Relaxed structures from a DFT study of CHCHC adsorbed on Rh(111)

They can include metastable forms and reference structures, such as a clean host or a free molecule. Learned potentials proposed many of the starting structures, and made any amorphous part.

A slab (C3H2Rh64), relaxed in rev-vdW-DF2 with the first 32 atoms held:
69
Lattice="10.7803 0 0 -5.3901 9.336 0 0 0 22.5" pbc="T T F"
Rh 0 1.556 6
Rh 2.695 1.556 6
Rh 5.39 1.556 6
Rh 8.085 1.556 6
Rh -1.347 3.89 6
Rh 1.347 3.89 6
Rh 4.043 3.89 6
Rh 6.738 3.89 6
Rh -2.695 6.224 6
Rh 0 6.224 6
Rh 2.695 6.224 6
Rh 5.39 6.224 6
Rh -4.043 8.558 6
Rh -1.348 8.558 6
Rh 1.348 8.558 6
Rh 4.043 8.558 6
Rh 1.347 0.778 8.2
Rh 4.043 0.778 8.2
Rh 6.738 0.778 8.2
Rh 9.433 0.778 8.2
Rh 0 3.112 8.2
Rh 2.695 3.112 8.2
Rh 5.39 3.112 8.2
Rh 8.085 3.112 8.2
Rh -1.347 5.446 8.2
Rh 1.347 5.446 8.2
Rh 4.043 5.446 8.2
Rh 6.738 5.446 8.2
Rh -2.695 7.78 8.2
Rh 0 7.78 8.2
Rh 2.695 7.78 8.2
Rh 5.39 7.78 8.2
Rh 5.386 0.013 10.349
Rh 2.691 0.003 10.356
Rh 8.084 0.008 10.36
Rh -1.346 2.342 10.364
Rh 1.348 2.325 10.373
Rh 4.036 2.328 10.371
Rh 6.732 2.344 10.36
Rh -2.701 4.679 10.371
Rh -0.007 4.671 10.37
Rh 2.687 4.667 10.365
Rh 5.382 4.675 10.368
Rh -4.04 7.001 10.373
Rh -1.369 7.006 10.369
Rh 1.337 7.008 10.365
Rh 4.041 7.004 10.361
Rh -5.385 9.334 10.385
Rh -0.05 1.588 12.53
Rh 5.424 1.586 12.527
Rh 8.076 1.572 12.526
Rh -1.364 3.919 12.541
Rh 1.344 3.889 12.539
Rh 4.027 3.888 12.535
Rh 6.732 3.898 12.522
Rh 0.007 6.219 12.543
Rh 2.678 6.224 12.525
Rh 5.337 6.201 12.538
Rh 1.354 8.571 12.537
Rh 3.993 8.57 12.531
Rh -1.251 8.527 12.556
Rh -4.151 8.553 12.623
Rh 2.692 1.603 12.651
Rh -2.69 6.228 12.676
C -2.574 9.316 13.737
C -3.532 7.157 14.248
C -3.309 8.504 14.665
H 6.607 6.55 14.908
H -3.79 8.924 15.557

A slab (C3H2Rh64), relaxed in rev-vdW-DF2 with the first 32 atoms held:
69
Lattice="10.7803 0 0 -5.3901 9.336 0 0 0 22.5" pbc="T T F"
Rh 0 1.556 6
Rh 2.695 1.556 6
Rh 5.39 1.556 6
Rh 8.085 1.556 6
Rh -1.347 3.89 6
Rh 1.347 3.89 6
Rh 4.043 3.89 6
Rh 6.738 3.89 6
Rh -2.695 6.224 6
Rh 0 6.224 6
Rh 2.695 6.224 6
Rh 5.39 6.224 6
Rh -4.043 8.558 6
Rh -1.348 8.558 6
Rh 1.348 8.558 6
Rh 4.043 8.558 6
Rh 1.347 0.778 8.2
Rh 4.043 0.778 8.2
Rh 6.738 0.778 8.2
Rh 9.433 0.778 8.2
Rh 0 3.112 8.2
Rh 2.695 3.112 8.2
Rh 5.39 3.112 8.2
Rh 8.085 3.112 8.2
Rh -1.347 5.446 8.2
Rh 1.347 5.446 8.2
Rh 4.043 5.446 8.2
Rh 6.738 5.446 8.2
Rh -2.695 7.78 8.2
Rh 0 7.78 8.2
Rh 2.695 7.78 8.2
Rh 5.39 7.78 8.2
Rh 4.052 7.002 10.344
Rh 2.691 0.003 10.372
Rh 5.381 0.003 10.368
Rh 1.342 2.341 10.379
Rh 6.723 2.338 10.36
Rh 9.43 2.337 10.364
Rh 4.031 2.35 10.373
Rh 0 4.673 10.384
Rh 2.695 4.676 10.367
Rh 5.374 4.665 10.373
Rh 8.079 4.664 10.37
Rh -1.35 6.995 10.369
Rh 1.341 6.997 10.366
Rh 6.735 6.991 10.366
Rh 2.686 9.333 10.363
Rh 5.388 9.332 10.358
Rh -0.034 1.518 12.524
Rh 2.691 1.5 12.532
Rh 5.388 1.554 12.534
Rh 8.075 1.555 12.527
Rh -1.408 3.865 12.535
Rh 6.699 3.889 12.538
Rh -2.695 6.211 12.535
Rh 5.362 6.217 12.524
Rh -4.059 8.535 12.529
Rh -1.354 8.54 12.534
Rh 4.032 8.549 12.525
Rh 1.327 8.615 12.532
Rh 1.301 3.789 12.637
Rh 2.697 6.296 12.577
Rh 4.029 3.886 12.677
Rh -0.038 6.248 12.689
C 1.409 5.518 13.802
C 2.818 3.596 14.256
C 1.746 4.444 14.685
H 3.037 2.736 14.908
H 1.139 4.2 15.566
